Relaxed surfaces of DyMg2Ru (Pnma)

Miller indices refer to the conventional cell with roughly a = 7.7 Å, b = 8.2 Å, c = 5.4 Å. A slab's termination, or an adsorbate's site, needn't be the most stable one. Unless it was free, the lattice is the bulk crystal's, which may come from another functional.

A (010) slab with H added as an adsorbate (4 Dy, 1 H, 8 Mg and 4 Ru atoms), relaxed in r2SCAN with the first 8 atoms held:
17
Lattice="5.3423 0 0 0 7.633 0 0 0 22.6219" pbc="T T F"
Mg 0.703 2.559 6.427
Mg 1.968 6.376 6.427
Ru 2.095 0.939 8.025
Dy 3.228 3.578 8.034
Ru 0.576 4.756 8.025
Dy 4.786 7.394 8.034
Mg 0.572 2.53 9.594
Mg 2.099 6.347 9.594
Mg 3.241 1.303 10.528
Mg 4.745 5.084 10.509
Dy 0.577 0.209 12.088
Ru 4.808 2.872 12.148
Dy 2.079 4.085 12.119
Ru 3.27 6.699 12.096
H 0.631 2.365 13.289
Mg 3.391 1.228 13.663
Mg 4.606 5.102 13.693

A (010) slab with N added as an adsorbate (4 Dy, 8 Mg, 1 N and 4 Ru atoms), relaxed in r2SCAN with the first 8 atoms held:
17
Lattice="5.3423 0 0 0 7.633 0 0 0 22.6219" pbc="T T F"
Mg 0.703 2.559 6.427
Mg 1.968 6.376 6.427
Ru 2.095 0.939 8.025
Dy 3.228 3.578 8.034
Ru 0.576 4.756 8.025
Dy 4.786 7.394 8.034
Mg 0.572 2.53 9.594
Mg 2.099 6.347 9.594
Mg 3.258 1.231 10.493
Mg 4.729 5.148 10.546
Ru 4.71 2.863 12.038
Dy 2.09 3.913 12.147
Dy 0.583 0.28 12.201
Ru 3.192 6.787 12.245
N 1.544 5.947 12.849
Mg 5.005 5.197 13.454
Mg 3.442 1.352 13.756

A (010) slab with N added as an adsorbate (4 Dy, 8 Mg, 1 N and 4 Ru atoms), relaxed in r2SCAN with the first 8 atoms held:
17
Lattice="5.3423 0 0 0 7.633 0 0 0 22.6219" pbc="T T F"
Mg 0.703 2.559 6.427
Mg 1.968 6.376 6.427
Ru 2.095 0.939 8.025
Dy 3.228 3.578 8.034
Ru 0.576 4.756 8.025
Dy 4.786 7.394 8.034
Mg 0.572 2.53 9.594
Mg 2.099 6.347 9.594
Mg 4.818 5.205 10.54
Mg 3.299 1.221 10.554
Ru 4.778 3.019 12.038
Dy 2.172 3.966 12.065
Ru 3.196 6.647 12.175
Dy 0.672 0.346 12.271
N 4.47 7.11 13.597
Mg 4.827 5.106 13.724
Mg 3.639 1.356 13.773

A (010) slab (4 Dy, 8 Mg and 4 Ru atoms), relaxed in r2SCAN with the first 8 atoms held:
16
Lattice="5.3423 0 0 0 7.633 0 0 0 22.6219" pbc="T T F"
Mg 0.703 2.559 6.427
Mg 1.968 6.376 6.427
Ru 2.095 0.939 8.025
Dy 3.228 3.578 8.034
Ru 0.576 4.756 8.025
Dy 4.786 7.394 8.034
Mg 0.572 2.53 9.594
Mg 2.099 6.347 9.594
Mg 3.244 1.288 10.527
Mg 4.772 5.102 10.526
Dy 0.556 0.242 12.084
Ru 4.764 2.887 12.099
Dy 2.119 4.057 12.091
Ru 3.253 6.701 12.097
Mg 3.387 1.259 13.7
Mg 4.634 5.081 13.699
